Relaxed structures from a DFT study of the step Mo(CO)6 → Mo(CO)5* + CO on β-Si3N4(0001) with 6.0 NH2 and 6.0 NH per nm²

They can include metastable forms, forms that only their symmetry keeps from distorting, and reference structures, such as a clean host or a free molecule. Many lattices were held, and may come from another functional. Learned potentials proposed many of the starting structures, and made any amorphous part.

A slab (45 H, 69 N and 45 Si atoms), relaxed in r2SCAN+rVV10 with the first 60 atoms held:
159
Lattice="13.1581 0 0 -6.5791 11.3953 0 0 0 19" pbc="T T F"
H 10.907 0.976 4.75
H 6.859 1.361 4.75
H 1.971 1.461 4.75
H 4.328 4.775 4.75
H 0.28 5.159 4.75
H 8.55 5.26 4.75
H -2.251 8.573 4.75
H 6.859 8.958 4.75
H 1.971 9.058 4.75
H 4.546 1.866 5.11
H -0.657 2.727 5.11
H 9.269 3.005 5.109
H -2.033 5.664 5.11
H 5.922 6.525 5.11
H 2.689 6.803 5.109
H 4.546 9.463 5.11
H -0.657 10.323 5.11
H -3.89 10.602 5.109
N 8.772 0 5.947
Si 10.487 0.212 5.947
Si 7.731 1.379 5.947
Si 1.52 2.207 5.947
N -0.203 2.392 5.947
N 4.609 2.426 5.947
N 8.752 2.779 5.947
N 2.193 3.798 5.947
Si 3.908 4.011 5.947
Si 1.152 5.177 5.947
Si 8.099 6.006 5.947
N -1.97 6.225 5.947
N 6.376 6.191 5.947
N 2.173 6.577 5.947
N -4.386 7.597 5.947
Si -2.672 7.809 5.947
Si 7.731 8.975 5.947
Si 1.52 9.804 5.947
N -0.203 9.989 5.947
N 4.609 10.023 5.947
N -4.406 10.375 5.947
N 4.386 0 7.399
N 10.985 1.02 7.399
N 1.97 1.372 7.399
N 6.783 1.406 7.399
Si 5.059 1.591 7.399
Si -1.152 2.42 7.399
Si 9.251 3.586 7.399
N -2.193 3.799 7.399
N 4.406 4.818 7.399
N 0.203 5.205 7.399
N 8.549 5.171 7.399
Si -1.52 5.389 7.399
Si 5.427 6.218 7.399
Si 2.672 7.384 7.399
N 4.386 7.597 7.399
N -2.173 8.617 7.399
N 1.97 8.969 7.399
N 6.782 9.003 7.399
Si 5.059 9.188 7.399
Si -1.152 10.017 7.399
Si -3.908 11.183 7.399
N -0.219 2.391 8.844
N 4.618 2.413 8.844
N 8.759 2.793 8.844
N -1.961 6.211 8.844
N 6.36 6.19 8.844
N 2.181 6.591 8.844
N -0.219 9.988 8.844
N 4.618 10.01 8.844
N -4.399 10.389 8.844
N 8.772 0 8.88
Si 10.493 0.2 8.851
Si 7.738 1.39 8.851
Si 1.506 2.208 8.851
N 2.193 3.799 8.88
Si 3.914 3.998 8.851
Si 1.159 5.189 8.851
Si 8.085 6.007 8.851
N -4.386 7.597 8.88
Si -2.665 7.797 8.851
Si 7.738 8.987 8.851
Si 1.506 9.805 8.851
N 10.99 1.003 10.305
N 1.953 1.376 10.305
N 6.795 1.419 10.305
Si 5.075 1.587 10.305
Si -1.163 2.408 10.305
Si 9.246 3.602 10.305
N 4.411 4.801 10.305
N 0.216 5.218 10.305
N 8.532 5.175 10.305
Si -1.504 5.385 10.306
Si 5.416 6.206 10.305
Si 2.667 7.4 10.306
N -2.168 8.599 10.305
N 1.952 8.973 10.305
N 6.795 9.016 10.305
Si 5.075 9.184 10.305
Si -1.163 10.005 10.306
Si -3.912 11.199 10.305
N 4.386 0 10.398
N -2.193 3.799 10.398
N 4.386 7.597 10.398
N -0.157 2.42 11.687
N 4.563 2.452 11.687
N 8.753 2.725 11.687
N 6.421 6.218 11.687
N -2.017 6.251 11.687
N 2.174 6.524 11.687
N -0.158 10.016 11.687
N 4.562 10.049 11.687
N -4.405 10.322 11.687
Si 10.476 0.227 11.767
Si 7.724 1.363 11.767
Si 1.537 2.209 11.767
Si 3.897 4.025 11.767
Si 1.145 5.161 11.767
Si 8.116 6.008 11.767
Si -2.682 7.823 11.767
Si 7.724 8.96 11.767
Si 1.537 9.806 11.768
N 8.772 0 11.931
N 2.193 3.799 11.931
N -4.386 7.597 11.931
H 4.143 1.819 12.368
H 9.511 2.679 12.369
H -0.496 3.101 12.368
H -2.436 5.617 12.369
H 2.933 6.477 12.369
H 6.082 6.898 12.369
H 4.144 9.415 12.369
H -3.646 10.275 12.368
H -0.497 10.696 12.369
N 10.917 1.129 13.174
N 6.722 1.293 13.174
N 2.099 1.377 13.174
N 4.338 4.928 13.174
N 0.143 5.091 13.174
N 8.678 5.176 13.174
N -2.241 8.726 13.174
N 6.722 8.889 13.174
N 2.099 8.974 13.174
H 1.789 0.423 13.304
H 11.898 1.338 13.304
H 6.052 2.038 13.305
H 8.368 4.223 13.306
H 5.319 5.134 13.305
H -0.527 5.836 13.306
H 1.788 8.021 13.307
H -1.261 8.933 13.306
H 6.052 9.635 13.305
H 10.49 0.804 14.031
H 7.218 1.084 14.03
H 2.03 1.91 14.03
H 3.909 4.602 14.03
H 0.639 4.882 14.03
H 8.609 5.71 14.03
H -2.67 8.4 14.03
H 7.219 8.682 14.03
H 2.032 9.508 14.03

A slab (45 H, 69 N and 45 Si atoms), relaxed in rev-vdW-DF2 with the first 60 atoms held:
159
Lattice="13.1581 0 0 -6.5791 11.3953 0 0 0 19" pbc="T T F"
H 10.907 0.976 4.75
H 6.859 1.361 4.75
H 1.971 1.461 4.75
H 4.328 4.775 4.75
H 0.28 5.159 4.75
H 8.55 5.26 4.75
H -2.251 8.573 4.75
H 6.859 8.958 4.75
H 1.971 9.058 4.75
H 4.546 1.866 5.11
H -0.657 2.727 5.11
H 9.269 3.005 5.109
H -2.033 5.664 5.11
H 5.922 6.525 5.11
H 2.689 6.803 5.109
H 4.546 9.463 5.11
H -0.657 10.323 5.11
H -3.89 10.602 5.109
N 8.772 0 5.947
Si 10.487 0.212 5.947
Si 7.731 1.379 5.947
Si 1.52 2.207 5.947
N -0.203 2.392 5.947
N 4.609 2.426 5.947
N 8.752 2.779 5.947
N 2.193 3.798 5.947
Si 3.908 4.011 5.947
Si 1.152 5.177 5.947
Si 8.099 6.006 5.947
N -1.97 6.225 5.947
N 6.376 6.191 5.947
N 2.173 6.577 5.947
N -4.386 7.597 5.947
Si -2.672 7.809 5.947
Si 7.731 8.975 5.947
Si 1.52 9.804 5.947
N -0.203 9.989 5.947
N 4.609 10.023 5.947
N -4.406 10.375 5.947
N 4.386 0 7.399
N 10.985 1.02 7.399
N 1.97 1.372 7.399
N 6.783 1.406 7.399
Si 5.059 1.591 7.399
Si -1.152 2.42 7.399
Si 9.251 3.586 7.399
N -2.193 3.799 7.399
N 4.406 4.818 7.399
N 0.203 5.205 7.399
N 8.549 5.171 7.399
Si -1.52 5.389 7.399
Si 5.427 6.218 7.399
Si 2.672 7.384 7.399
N 4.386 7.597 7.399
N -2.173 8.617 7.399
N 1.97 8.969 7.399
N 6.782 9.003 7.399
Si 5.059 9.188 7.399
Si -1.152 10.017 7.399
Si -3.908 11.183 7.399
N 8.772 0 8.898
Si 10.496 0.207 8.867
Si 7.731 1.389 8.867
Si 1.51 2.203 8.867
N -0.219 2.394 8.857
N 4.615 2.412 8.857
N 8.761 2.791 8.857
N 2.193 3.799 8.898
Si 3.916 4.005 8.867
Si 1.152 5.188 8.867
Si 8.089 6.001 8.867
N -1.963 6.211 8.857
N 6.361 6.192 8.857
N 2.182 6.59 8.857
N -4.386 7.597 8.898
Si -2.662 7.803 8.867
Si 7.731 8.986 8.867
Si 1.51 9.799 8.867
N -0.219 9.99 8.857
N 4.616 10.009 8.857
N -4.397 10.388 8.857
N 10.995 1.001 10.335
N 1.949 1.373 10.335
N 6.794 1.424 10.335
Si 5.068 1.594 10.331
Si -1.154 2.411 10.332
Si 9.244 3.593 10.331
N 4.415 4.8 10.335
N 0.215 5.223 10.335
N 8.528 5.172 10.335
Si -1.51 5.392 10.332
Si 5.425 6.209 10.331
Si 2.665 7.391 10.332
N -2.163 8.598 10.335
N 1.949 8.97 10.335
N 6.794 9.021 10.335
Si 5.069 9.19 10.332
Si -1.154 10.007 10.332
Si -3.914 11.19 10.332
N 4.386 0 10.421
N -2.193 3.798 10.421
N 4.386 7.597 10.421
N -0.162 2.423 11.735
N 4.562 2.446 11.735
N 8.759 2.728 11.735
N -2.017 6.244 11.735
N 6.417 6.221 11.735
N 2.18 6.526 11.735
N -0.163 10.02 11.735
N 4.562 10.043 11.735
N -4.399 10.324 11.735
Si 10.482 0.232 11.812
Si 7.716 1.364 11.812
Si 1.539 2.202 11.812
Si 3.903 4.031 11.812
Si 1.137 5.163 11.812
Si 8.119 6 11.812
Si -2.676 7.829 11.812
Si 7.716 8.961 11.812
Si 1.539 9.799 11.812
N 8.772 0 11.981
N 2.193 3.799 11.981
N -4.386 7.597 11.981
H 4.116 1.804 12.408
H 9.538 2.662 12.408
H -0.496 3.13 12.409
H -2.464 5.602 12.409
H 2.96 6.461 12.409
H 6.083 6.929 12.408
H 4.116 9.401 12.409
H -3.62 10.259 12.409
H -0.496 10.728 12.409
N 10.915 1.152 13.226
N 6.703 1.28 13.226
N 2.119 1.367 13.226
N 4.336 4.95 13.226
N 0.124 5.079 13.226
N 8.698 5.165 13.226
N -2.243 8.748 13.226
N 6.703 8.876 13.226
N 2.119 8.964 13.226
H 1.818 0.401 13.354
H 11.902 1.374 13.353
H 6.017 2.024 13.354
H 8.396 4.199 13.354
H 5.324 5.172 13.354
H -0.562 5.823 13.353
H 1.817 7.997 13.354
H -1.255 8.97 13.353
H 6.017 9.621 13.354
H 10.487 0.815 14.09
H 7.209 1.078 14.09
H 2.041 1.906 14.09
H 3.908 4.613 14.09
H 0.63 4.877 14.09
H 8.621 5.704 14.09
H -2.671 8.411 14.09
H 7.209 8.674 14.089
H 2.041 9.503 14.09

A slab (45 H, 69 N and 45 Si atoms), relaxed in PBEsol with the first 60 atoms held:
159
Lattice="13.1581 0 0 -6.5791 11.3953 0 0 0 19" pbc="T T F"
H 10.907 0.976 4.75
H 6.859 1.361 4.75
H 1.971 1.461 4.75
H 4.328 4.775 4.75
H 0.28 5.159 4.75
H 8.55 5.26 4.75
H -2.251 8.573 4.75
H 6.859 8.958 4.75
H 1.971 9.058 4.75
H 4.546 1.866 5.11
H -0.657 2.727 5.11
H 9.269 3.005 5.109
H -2.033 5.664 5.11
H 5.922 6.525 5.11
H 2.689 6.803 5.109
H 4.546 9.463 5.11
H -0.657 10.323 5.11
H -3.89 10.602 5.109
N 8.772 0 5.947
Si 10.487 0.212 5.947
Si 7.731 1.379 5.947
Si 1.52 2.207 5.947
N -0.203 2.392 5.947
N 4.609 2.426 5.947
N 8.752 2.779 5.947
N 2.193 3.798 5.947
Si 3.908 4.011 5.947
Si 1.152 5.177 5.947
Si 8.099 6.006 5.947
N -1.97 6.225 5.947
N 6.376 6.191 5.947
N 2.173 6.577 5.947
N -4.386 7.597 5.947
Si -2.672 7.809 5.947
Si 7.731 8.975 5.947
Si 1.52 9.804 5.947
N -0.203 9.989 5.947
N 4.609 10.023 5.947
N -4.406 10.375 5.947
N 4.386 0 7.399
N 10.985 1.02 7.399
N 1.97 1.372 7.399
N 6.783 1.406 7.399
Si 5.059 1.591 7.399
Si -1.152 2.42 7.399
Si 9.251 3.586 7.399
N -2.193 3.799 7.399
N 4.406 4.818 7.399
N 0.203 5.205 7.399
N 8.549 5.171 7.399
Si -1.52 5.389 7.399
Si 5.427 6.218 7.399
Si 2.672 7.384 7.399
N 4.386 7.597 7.399
N -2.173 8.617 7.399
N 1.97 8.969 7.399
N 6.782 9.003 7.399
Si 5.059 9.188 7.399
Si -1.152 10.017 7.399
Si -3.908 11.183 7.399
N 8.772 0 8.899
Si 10.494 0.207 8.861
Si 7.731 1.388 8.861
Si 1.511 2.203 8.861
N -0.215 2.397 8.85
N 4.611 2.414 8.85
N 8.762 2.787 8.85
N 2.193 3.799 8.899
Si 3.915 4.006 8.861
Si 1.152 5.187 8.861
Si 8.091 6.002 8.861
N -1.968 6.212 8.85
N 6.364 6.195 8.85
N 2.183 6.585 8.85
N -4.386 7.597 8.899
Si -2.663 7.804 8.861
Si 7.731 8.985 8.861
Si 1.511 9.8 8.861
N -0.216 9.993 8.85
N 4.611 10.01 8.85
N -4.396 10.384 8.85
N 11.004 1.004 10.32
N 1.947 1.364 10.32
N 6.787 1.431 10.32
Si 5.061 1.594 10.323
Si -1.15 2.417 10.322
Si 9.247 3.586 10.323
N 4.425 4.802 10.32
N 0.208 5.23 10.32
N 8.525 5.162 10.32
Si -1.518 5.392 10.323
Si 5.429 6.215 10.323
Si 2.668 7.385 10.323
N -2.154 8.6 10.32
N 1.946 8.96 10.32
N 6.787 9.028 10.32
Si 5.061 9.191 10.322
Si -1.15 10.014 10.323
Si -3.911 11.183 10.322
N 4.386 0 10.411
N -2.193 3.798 10.411
N 4.386 7.597 10.411
N -0.157 2.444 11.725
N 4.541 2.44 11.726
N 8.775 2.713 11.726
N -2.038 6.238 11.726
N 6.422 6.243 11.726
N 2.196 6.511 11.726
N -0.157 10.041 11.726
N 4.541 10.037 11.725
N -4.383 10.309 11.725
Si 10.477 0.234 11.787
Si 7.717 1.36 11.787
Si 1.543 2.205 11.787
Si 3.898 4.032 11.787
Si 1.138 5.158 11.787
Si 8.122 6.003 11.787
Si -2.681 7.83 11.787
Si 7.717 8.956 11.787
Si 1.543 9.802 11.787
N 8.772 0 11.965
N 2.193 3.798 11.965
N -4.386 7.597 11.965
H 4.007 1.807 12.356
H 9.59 2.567 12.355
H -0.439 3.222 12.355
H -2.571 5.605 12.356
H 3.01 6.366 12.356
H 6.14 7.021 12.356
H 4.008 9.404 12.355
H -3.569 10.164 12.355
H -0.439 10.819 12.356
H 1.915 0.346 13.191
N 10.92 1.19 13.162
N 2.15 1.343 13.162
N 6.667 1.265 13.162
H 11.901 1.487 13.191
H 5.921 1.967 13.192
H 8.494 4.144 13.192
N 4.341 4.989 13.162
N 0.089 5.063 13.162
N 8.729 5.141 13.162
H 5.322 5.284 13.192
H -0.659 5.763 13.191
H 1.917 7.943 13.191
N -2.239 8.787 13.162
N 2.15 8.941 13.162
N 6.667 8.862 13.162
H -1.259 9.085 13.191
H 5.921 9.564 13.191
H 10.585 0.842 14.061
H 7.136 1.148 14.061
H 2.016 1.807 14.061
H 4.005 4.641 14.061
H 0.558 4.948 14.061
H 8.597 5.607 14.061
H -2.573 8.438 14.061
H 7.136 8.745 14.06
H 2.016 9.405 14.061

A slab (5 C, 45 H, 1 Mo, 69 N, 5 O and 45 Si atoms), relaxed in r2SCAN+rVV10 with the first 60 atoms held:
170
Lattice="13.1581 0 0 -6.5791 11.3953 0 0 0 24" pbc="T T F"
H 10.907 0.976 4.75
H 6.859 1.361 4.75
H 1.971 1.461 4.75
H 4.328 4.775 4.75
H 0.28 5.159 4.75
H 8.55 5.26 4.75
H -2.251 8.573 4.75
H 6.859 8.958 4.75
H 1.971 9.058 4.75
H 4.546 1.866 5.11
H -0.657 2.727 5.11
H 9.269 3.005 5.109
H -2.033 5.664 5.11
H 5.922 6.525 5.11
H 2.689 6.803 5.109
H 4.546 9.463 5.11
H -0.657 10.323 5.11
H -3.89 10.602 5.109
N 8.772 0 5.947
Si 10.487 0.212 5.947
Si 7.731 1.379 5.947
Si 1.52 2.207 5.947
N -0.203 2.392 5.947
N 4.609 2.426 5.947
N 8.752 2.779 5.947
N 2.193 3.798 5.947
Si 3.908 4.011 5.947
Si 1.152 5.177 5.947
Si 8.099 6.006 5.947
N -1.97 6.225 5.947
N 6.376 6.191 5.947
N 2.173 6.577 5.947
N -4.386 7.597 5.947
Si -2.672 7.809 5.947
Si 7.731 8.975 5.947
Si 1.52 9.804 5.947
N -0.203 9.989 5.947
N 4.609 10.023 5.947
N -4.406 10.375 5.947
N 4.386 0 7.399
N 10.985 1.02 7.399
N 1.97 1.372 7.399
N 6.783 1.406 7.399
Si 5.059 1.591 7.399
Si -1.152 2.42 7.399
Si 9.251 3.586 7.399
N -2.193 3.799 7.399
N 4.406 4.818 7.399
N 0.203 5.205 7.399
N 8.549 5.171 7.399
Si -1.52 5.389 7.399
Si 5.427 6.218 7.399
Si 2.672 7.384 7.399
N 4.386 7.597 7.399
N -2.173 8.617 7.399
N 1.97 8.969 7.399
N 6.782 9.003 7.399
Si 5.059 9.188 7.399
Si -1.152 10.017 7.399
Si -3.908 11.183 7.399
N -0.219 2.39 8.844
N 4.617 2.41 8.844
N 8.759 2.793 8.844
Si 3.913 3.996 8.85
N -1.962 6.212 8.843
N 6.362 6.19 8.843
N 2.179 6.59 8.841
Si 1.506 9.806 8.847
N -0.219 9.985 8.849
N 4.612 10.01 8.849
N -4.397 10.388 8.845
N 8.77 0 8.877
Si 10.49 0.206 8.852
Si 7.738 1.392 8.851
Si 1.505 2.206 8.852
N 2.192 3.797 8.878
Si 1.158 5.186 8.85
Si 8.088 6.007 8.851
N -4.383 7.597 8.878
Si -2.662 7.798 8.852
Si 7.741 8.985 8.852
N 10.972 1.015 10.302
N 1.957 1.375 10.303
N 6.797 1.419 10.305
Si 5.077 1.586 10.307
Si -1.165 2.409 10.304
Si 9.247 3.602 10.305
N 4.408 4.799 10.302
N 0.213 5.22 10.301
N 8.529 5.173 10.304
Si -1.506 5.387 10.305
Si 5.416 6.2 10.301
Si 2.671 7.397 10.296
N -2.164 8.597 10.309
N 1.962 8.978 10.301
N 6.798 9.002 10.307
Si 5.079 9.18 10.302
Si -1.156 9.999 10.318
Si -3.907 11.198 10.305
N -2.193 3.801 10.396
N 4.388 7.592 10.397
N -2.186 11.391 10.406
N -0.156 2.415 11.682
N 4.558 2.453 11.684
N 8.753 2.733 11.689
N 6.421 6.208 11.684
N -2.018 6.251 11.686
N 2.186 6.505 11.677
N -0.144 10.006 11.711
N 4.581 10.064 11.677
N -4.409 10.327 11.687
Si 10.492 0.238 11.78
Si 7.722 1.374 11.771
Si 1.539 2.205 11.769
Si 3.894 4.022 11.765
Si 1.136 5.15 11.765
Si 8.117 5.999 11.771
Si -2.686 7.822 11.771
Si 7.736 8.958 11.765
Si 1.55 9.839 11.751
N 8.785 0.014 11.924
N 2.191 3.796 11.922
N 8.767 7.588 11.92
H 2.97 6.396 12.327
H 4.129 1.821 12.362
H 9.505 2.7 12.377
H -0.495 3.089 12.37
H -2.43 5.615 12.371
H 6.03 6.814 12.399
H -3.648 10.269 12.368
H -0.472 10.708 12.38
H 4.897 9.613 12.529
H 1.676 7.941 12.971
H 3.053 8.741 13.021
N 10.948 1.101 13.187
N 6.702 1.294 13.154
N 2.113 1.387 13.173
H 6.005 2.021 13.241
N 4.323 4.938 13.168
N 0.14 5.09 13.168
N 8.674 5.18 13.179
N -2.266 8.741 13.159
N 2.05 8.877 13.154
N 6.753 8.959 13.201
H 1.843 0.427 13.326
H 11.911 1.358 13.339
H 8.366 4.233 13.349
H -0.538 5.828 13.303
H -1.297 8.985 13.301
H 5.307 5.076 13.354
H 6.504 9.864 13.582
H 10.444 0.922 14.043
H 7.183 1.146 14.03
H 2.094 1.924 14.029
H 3.827 4.677 14.011
H 0.629 4.877 14.027
H 8.7 5.725 14.03
H 7.127 8.401 13.958
H -2.708 8.481 14.03
Mo 2.024 9.087 15.491
C 2.124 7.043 15.604
C 4.056 9.192 15.611
C 2.031 11.111 15.552
O 8.666 0.86 15.693
C -0.01 9.067 15.714
O 2.213 5.906 15.757
O 5.182 9.29 15.826
O -1.121 9.078 16.005
C 2.062 9.118 17.462
O 2.085 9.132 18.615

A slab (5 C, 45 H, 1 Mo, 69 N, 5 O and 45 Si atoms), relaxed in rev-vdW-DF2 with the first 60 atoms held:
170
Lattice="13.1581 0 0 -6.5791 11.3953 0 0 0 24" pbc="T T F"
H 10.907 0.976 4.75
H 6.859 1.361 4.75
H 1.971 1.461 4.75
H 4.328 4.775 4.75
H 0.28 5.159 4.75
H 8.55 5.26 4.75
H -2.251 8.573 4.75
H 6.859 8.958 4.75
H 1.971 9.058 4.75
H 4.546 1.866 5.11
H -0.657 2.727 5.11
H 9.269 3.005 5.109
H -2.033 5.664 5.11
H 5.922 6.525 5.11
H 2.689 6.803 5.109
H 4.546 9.463 5.11
H -0.657 10.323 5.11
H -3.89 10.602 5.109
N 8.772 0 5.947
Si 10.487 0.212 5.947
Si 7.731 1.379 5.947
Si 1.52 2.207 5.947
N -0.203 2.392 5.947
N 4.609 2.426 5.947
N 8.752 2.779 5.947
N 2.193 3.798 5.947
Si 3.908 4.011 5.947
Si 1.152 5.177 5.947
Si 8.099 6.006 5.947
N -1.97 6.225 5.947
N 6.376 6.191 5.947
N 2.173 6.577 5.947
N -4.386 7.597 5.947
Si -2.672 7.809 5.947
Si 7.731 8.975 5.947
Si 1.52 9.804 5.947
N -0.203 9.989 5.947
N 4.609 10.023 5.947
N -4.406 10.375 5.947
N 4.386 0 7.399
N 10.985 1.02 7.399
N 1.97 1.372 7.399
N 6.783 1.406 7.399
Si 5.059 1.591 7.399
Si -1.152 2.42 7.399
Si 9.251 3.586 7.399
N -2.193 3.799 7.399
N 4.406 4.818 7.399
N 0.203 5.205 7.399
N 8.549 5.171 7.399
Si -1.52 5.389 7.399
Si 5.427 6.218 7.399
Si 2.672 7.384 7.399
N 4.386 7.597 7.399
N -2.173 8.617 7.399
N 1.97 8.969 7.399
N 6.782 9.003 7.399
Si 5.059 9.188 7.399
Si -1.152 10.017 7.399
Si -3.908 11.183 7.399
N 8.77 0 8.894
Si 10.492 0.213 8.868
Si 7.731 1.391 8.867
Si 1.51 2.201 8.868
N -0.219 2.392 8.856
N 4.615 2.41 8.857
N 8.76 2.792 8.856
N 2.192 3.798 8.896
Si 3.915 4.002 8.865
Si 1.151 5.186 8.866
Si 8.093 6.001 8.867
N -1.964 6.212 8.855
N 6.363 6.192 8.855
N 2.179 6.59 8.854
N -4.383 7.597 8.897
Si -2.659 7.805 8.869
Si 7.733 8.984 8.868
Si 1.511 9.8 8.864
N -0.218 9.986 8.862
N 4.61 10.01 8.861
N -4.396 10.387 8.857
N 10.976 1.015 10.331
N 1.953 1.371 10.332
N 6.797 1.426 10.334
Si 5.071 1.592 10.332
Si -1.157 2.411 10.33
Si 9.245 3.593 10.332
N 4.414 4.797 10.33
N 0.211 5.227 10.33
N 8.524 5.17 10.334
Si -1.513 5.394 10.331
Si 5.425 6.202 10.324
Si 2.668 7.389 10.323
N -2.159 8.596 10.338
N 1.959 8.975 10.333
N 6.796 9.007 10.337
Si 5.07 9.186 10.327
Si -1.146 10.002 10.345
Si -3.908 11.19 10.331
N -2.193 3.801 10.418
N 4.388 7.591 10.417
N -2.185 11.39 10.429
N -0.16 2.419 11.729
N 4.558 2.446 11.731
N 8.759 2.737 11.738
N -2.021 6.245 11.734
N 6.416 6.212 11.73
N 2.191 6.508 11.727
N 4.575 10.055 11.725
N -4.402 10.332 11.735
Si 10.5 0.244 11.825
Si 7.715 1.377 11.816
Si 1.541 2.197 11.813
Si 3.9 4.027 11.809
Si 1.127 5.151 11.809
Si 8.118 5.992 11.816
Si -2.681 7.828 11.816
Si 7.73 8.963 11.809
Si 1.555 9.832 11.801
N -0.147 10.011 11.759
N 8.787 0.017 11.972
N 2.191 3.797 11.969
N 8.766 7.589 11.969
H 4.101 1.806 12.402
H 9.535 2.681 12.415
H -0.492 3.123 12.408
H -2.46 5.6 12.409
H 2.996 6.381 12.367
H 6.015 6.833 12.441
H -3.619 10.251 12.406
H -0.471 10.738 12.422
H 4.949 9.609 12.569
H 1.727 7.914 13.014
H 3.088 8.776 13.084
N 10.951 1.124 13.238
N 6.686 1.282 13.206
N 2.134 1.38 13.225
N 4.325 4.956 13.22
N 0.119 5.074 13.217
N 8.691 5.172 13.233
N -2.268 8.767 13.209
N 2.07 8.871 13.216
H 5.972 2.008 13.288
H -0.575 5.811 13.346
H -1.29 9.019 13.344
N 6.739 8.973 13.258
H 1.877 0.405 13.374
H 11.921 1.395 13.382
H 8.395 4.21 13.399
H 5.317 5.093 13.411
H 6.541 9.892 13.663
H 7.097 8.379 14.008
H 10.455 0.92 14.105
H 7.174 1.144 14.091
H 2.101 1.922 14.089
H 3.821 4.687 14.068
H 0.618 4.874 14.085
H 8.704 5.722 14.092
H -2.705 8.489 14.088
Mo 2.016 9.062 15.558
C 2.026 11.091 15.632
C 2.107 7.018 15.665
C 4.049 9.147 15.713
O 8.658 0.847 15.785
O 2.189 5.87 15.814
C -0.019 9.041 15.792
O 5.18 9.224 15.96
O -1.134 9.045 16.108
C 2.042 9.086 17.535
O 2.059 9.099 18.696

A slab (5 C, 45 H, 1 Mo, 69 N, 5 O and 45 Si atoms), relaxed in PBEsol with the first 60 atoms held:
170
Lattice="13.1581 0 0 -6.5791 11.3953 0 0 0 24" pbc="T T F"
H 10.907 0.976 4.75
H 6.859 1.361 4.75
H 1.971 1.461 4.75
H 4.328 4.775 4.75
H 0.28 5.159 4.75
H 8.55 5.26 4.75
H -2.251 8.573 4.75
H 6.859 8.958 4.75
H 1.971 9.058 4.75
H 4.546 1.866 5.11
H -0.657 2.727 5.11
H 9.269 3.005 5.109
H -2.033 5.664 5.11
H 5.922 6.525 5.11
H 2.689 6.803 5.109
H 4.546 9.463 5.11
H -0.657 10.323 5.11
H -3.89 10.602 5.109
N 8.772 0 5.947
Si 10.487 0.212 5.947
Si 7.731 1.379 5.947
Si 1.52 2.207 5.947
N -0.203 2.392 5.947
N 4.609 2.426 5.947
N 8.752 2.779 5.947
N 2.193 3.798 5.947
Si 3.908 4.011 5.947
Si 1.152 5.177 5.947
Si 8.099 6.006 5.947
N -1.97 6.225 5.947
N 6.376 6.191 5.947
N 2.173 6.577 5.947
N -4.386 7.597 5.947
Si -2.672 7.809 5.947
Si 7.731 8.975 5.947
Si 1.52 9.804 5.947
N -0.203 9.989 5.947
N 4.609 10.023 5.947
N -4.406 10.375 5.947
N 4.386 0 7.399
N 10.985 1.02 7.399
N 1.97 1.372 7.399
N 6.783 1.406 7.399
Si 5.059 1.591 7.399
Si -1.152 2.42 7.399
Si 9.251 3.586 7.399
N -2.193 3.799 7.399
N 4.406 4.818 7.399
N 0.203 5.205 7.399
N 8.549 5.171 7.399
Si -1.52 5.389 7.399
Si 5.427 6.218 7.399
Si 2.672 7.384 7.399
N 4.386 7.597 7.399
N -2.173 8.617 7.399
N 1.97 8.969 7.399
N 6.782 9.003 7.399
Si 5.059 9.188 7.399
Si -1.152 10.017 7.399
Si -3.908 11.183 7.399
N -1.968 6.213 8.85
N 6.366 6.194 8.848
N 2.181 6.586 8.849
N 8.77 0.001 8.892
Si 10.491 0.215 8.862
Si 7.732 1.39 8.86
Si 1.51 2.202 8.861
N -0.217 2.395 8.851
N 4.612 2.411 8.851
N 8.761 2.789 8.85
N 2.191 3.798 8.895
Si 3.913 4.002 8.858
Si 1.15 5.186 8.861
Si 8.094 6.001 8.861
N -4.382 7.596 8.897
Si -2.66 7.805 8.863
Si 7.734 8.982 8.862
Si 1.513 9.801 8.859
N -0.215 9.988 8.856
N 4.606 10.012 8.855
N -4.395 10.383 8.851
N 10.984 1.018 10.317
N 1.951 1.364 10.318
N 6.791 1.432 10.32
Si 5.066 1.593 10.324
Si -1.154 2.417 10.323
Si 9.248 3.587 10.324
N 4.422 4.799 10.316
N 0.205 5.235 10.319
N 8.517 5.16 10.322
Si -1.52 5.395 10.323
Si 5.427 6.207 10.312
Si 2.671 7.384 10.316
N -2.152 8.599 10.325
N 1.96 8.967 10.322
N 6.792 9.01 10.325
Si 5.065 9.186 10.316
Si -1.142 10.007 10.335
Si -3.904 11.186 10.32
N -2.193 3.802 10.411
N 4.389 7.59 10.404
N -2.184 11.391 10.418
N -0.156 2.438 11.721
N 4.543 2.442 11.722
N 8.775 2.72 11.729
N -2.044 6.241 11.725
N 6.418 6.233 11.719
N 2.199 6.507 11.723
N -0.143 10.027 11.746
N 4.573 10.049 11.716
N -4.385 10.322 11.724
Si 10.499 0.238 11.8
Si 7.721 1.365 11.79
Si 1.545 2.204 11.788
Si 3.897 4.029 11.785
Si 1.129 5.153 11.788
Si 8.121 5.997 11.793
Si -2.687 7.832 11.794
Si 7.732 8.965 11.787
Si 1.557 9.827 11.785
N 8.792 0.01 11.948
N 2.192 3.801 11.952
N 8.761 7.591 11.96
H 3.027 6.324 12.331
H 4.01 1.812 12.356
H 9.589 2.584 12.358
H -0.441 3.209 12.36
H -2.564 5.603 12.359
H 6.045 6.922 12.385
H -3.57 10.166 12.356
H -0.421 10.811 12.376
H 5.038 9.637 12.54
H 1.851 7.892 12.939
H 3.129 8.884 13.047
N 6.664 1.258 13.149
H 1.973 0.357 13.216
N 10.95 1.153 13.182
N 2.164 1.36 13.163
H 5.904 1.947 13.155
H 8.489 4.152 13.236
N 4.324 4.988 13.164
N 0.088 5.06 13.161
N 8.718 5.148 13.171
H -0.662 5.758 13.2
N -2.266 8.806 13.151
N 2.103 8.875 13.184
N 6.729 8.998 13.224
H -1.291 9.115 13.201
H 11.911 1.492 13.25
H 5.318 5.194 13.279
H 6.592 9.924 13.639
H 3.884 4.706 14.043
H 7.058 8.38 13.969
H 10.51 0.94 14.077
H 7.119 1.175 14.059
H 2.083 1.833 14.064
H 0.556 4.94 14.061
H 8.677 5.628 14.07
H -2.622 8.52 14.063
Mo 2.004 9.054 15.502
C 2.071 7.029 15.637
C 1.997 11.07 15.564
O 8.604 0.827 15.714
C -0.014 9.018 15.726
C 4.019 9.122 15.698
O 2.126 5.883 15.807
O -1.129 9 16.039
O 5.144 9.178 15.968
C 2.01 9.098 17.464
O 2.019 9.123 18.624
